Relaxed crystal structures

CeOBr2 (P63/mmc), relaxed in r2SCAN+rVV10:
{"group": "P6_3/mmc", "cell": {"a": 3.865, "c": 14.518}, "sites": [["Ce", "2b", 0, 0, 0.25], ["O", "2c", "1/3", "2/3", 0.25], ["Br", "4f", "1/3", "2/3", 0.6056]]}

Ce4O4Br3 (I4/mmm), relaxed in r2SCAN+rVV10:
{"group": "I4/mmm", "cell": {"a": 4.074, "c": 27.585}, "sites": [["Br", "2a", 0, 0, 0], ["Ce", "4e", 0, 0, 0.4303], ["O", "8g", 0, 0.5, 0.1116], ["Ce", "4e", 0, 0, 0.1559], ["Br", "4e", 0, 0, 0.2897]]}

CeOBr (P63/mmc), relaxed in r2SCAN+rVV10:
{"group": "P6_3/mmc", "cell": {"a": 3.93, "c": 9.622}, "sites": [["Ce", "2c", "1/3", "2/3", 0.25], ["O", "2d", "1/3", "2/3", 0.75], ["Br", "2a", 0, 0, 0]]}

Ce3O3Br2 (P4/nmm), relaxed in r2SCAN+rVV10:
{"group": "P4/nmm", "origin": 2, "cell": {"a": 4.08, "c": 19.809}, "sites": [["O", "2a", 0.75, 0.25, 0], ["Ce", "2c", 0.25, 0.25, 0.06], ["Br", "2c", 0.25, 0.25, 0.8451], ["Ce", "2c", 0.25, 0.25, 0.2526], ["O", "4f", 0.75, 0.25, 0.3106], ["Ce", "2c", 0.25, 0.25, 0.6269], ["Br", "2c", 0.25, 0.25, 0.447]]}

Ce2OBr (I-4m2), relaxed in r2SCAN+rVV10:
{"group": "I-4m2", "cell": {"a": 3.928, "c": 12.645}, "sites": [["Br", "2a", 0, 0, 0], ["O", "2c", 0, 0.5, 0.25], ["Ce", "4e", 0, 0, 0.3518]]}
